Relaxed structures: P42/mnm RuO2(100) on Pm-3m CsPbCl3(110)

3 cells of RuO2(100) on 1 of CsPbCl3(110), with [01-1] along [001]; the film is strained by +4.4% and +2.8% in the plane and −5.2% along its normal. The learned potential PET-MAD placed the film on the substrate, for up to three pairs of terminations. DFT then relaxed up to 6 Å on each side of the interface, with the rest of the substrate held and the rest of the film rigid, and the same atoms of each slab alone.

The strained slab of P42/mnm RuO2(100) alone (36 O and 18 Ru atoms), relaxed in r2SCAN+rVV10:
54
Lattice="5.6251 0 0 0 7.9551 0 0 0 25.6" pbc="T T F"
O 1.483 0.962 6.593
O 3.358 3.614 6.593
O 5.234 6.266 6.593
Ru 2.868 1.974 7.484
Ru 4.743 4.625 7.484
Ru 0.993 7.277 7.484
O 2.725 0.087 8.321
O 4.6 2.738 8.32
O 0.85 5.39 8.32
O 5.486 0.123 8.763
O 1.736 2.775 8.763
O 3.611 5.427 8.764
Ru 0.127 1.924 9.617
Ru 2.002 4.576 9.617
Ru 3.877 7.228 9.618
O 4.128 1.082 10.481
O 0.378 3.734 10.481
O 2.253 6.385 10.481
O 1.317 1.083 10.882
O 3.192 3.735 10.882
O 5.067 6.386 10.882
Ru 2.929 1.932 11.749
Ru 4.804 4.584 11.749
Ru 1.054 7.235 11.749
O 2.667 0.129 12.612
O 4.542 2.78 12.612
O 0.792 5.432 12.612
O 5.479 0.134 12.982
O 1.728 2.785 12.982
O 3.603 5.437 12.982
Ru 0.122 1.921 13.858
Ru 1.997 4.572 13.858
Ru 3.872 7.224 13.858
O 4.136 1.073 14.718
O 0.386 3.725 14.718
O 2.26 6.377 14.718
O 1.322 1.074 15.127
O 3.197 3.726 15.127
O 5.072 6.378 15.127
Ru 2.94 1.919 15.985
Ru 4.815 4.571 15.985
Ru 1.065 7.223 15.985
O 2.672 0.119 16.856
O 4.547 2.77 16.856
O 0.797 5.422 16.856
O 5.528 0.085 17.283
O 1.778 2.736 17.283
O 3.652 5.388 17.283
Ru 0.053 1.966 18.125
Ru 1.928 4.617 18.125
Ru 3.803 7.269 18.125
O 4.304 0.951 19.02
O 0.554 3.603 19.02
O 2.429 6.254 19.02
